Relaxed point defects in Zr4Ni2N (Fd-3m)

Each is one defect in a periodic cell, named by the atoms that it adds and removes. Nearby atoms may have rearranged, and its site needn't be the most stable one. Unless it was free, the lattice is the bulk crystal's, which may come from another functional.

One Ni vacancy (N8Ni15Zr32, net moment 4.3 μB), relaxed in r2SCAN:
55
Lattice="6.0921 0 6.0921 0 -6.0921 -6.0921 18.2762 18.2762 12.1841" pbc="T T T"
Zr 2.953 -5.928 -3.139
Zr 0.164 -3.139 -3.139
Zr 4.545 -3.765 -1.547
Zr 2.327 -1.547 -1.547
Zr 7.614 1.522 -0.712
N 6.086 -0.006 -0.015
N 9.13 3.038 0.003
Ni 6.397 -3.445 0.327
Ni 2.647 0.305 0.327
Zr 4.567 -1.525 0.73
Zr 7.611 -0.645 1.521
Zr 5.447 1.519 1.521
Zr 9.843 1.524 1.531
Zr 7.616 3.751 1.531
N 9.123 -0.002 3.043
N 6.09 3.031 3.043
Ni 5.487 -0.605 3.539
Ni 11.698 5.606 3.534
Ni 9.637 3.545 3.677
Zr 7.639 1.547 3.785
Zr 13.705 7.613 3.752
Zr 10.647 0.73 4.582
Zr 6.822 4.555 4.582
Ni 11.567 3.552 5.57
Ni 9.644 5.475 5.57
Zr 6.1 0.008 6.077
Zr 12.196 6.104 6.136
Zr 15.187 9.095 6.114
Zr 9.026 2.934 6.316
Ni 14.847 6.458 6.458
Ni 12.55 8.755 6.458
Zr 17.562 7.614 7.615
Zr 13.706 11.47 7.615
Zr 10.653 4.561 8.437
Zr 16.746 10.654 8.408
Ni 18.6 12.508 8.724
Ni 12.548 6.456 8.775
Ni 14.858 8.766 8.762
Zr 15.195 6.119 9.11
Zr 12.211 9.103 9.11
N 18.281 9.137 9.13
N 15.229 12.189 9.13
Zr 16.756 8.419 10.663
Zr 14.511 10.664 10.663
Zr 19.002 10.67 10.651
Zr 16.762 12.91 10.651
Zr 19.791 13.699 11.543
Ni 21.815 11.649 11.598
Ni 17.741 15.723 11.598
N 18.264 12.172 12.186
N 21.311 15.219 12.183
Zr 16.751 10.659 12.907
Zr 22.049 13.723 13.721
Zr 19.816 15.957 13.721
Ni 21.885 15.793 15.719
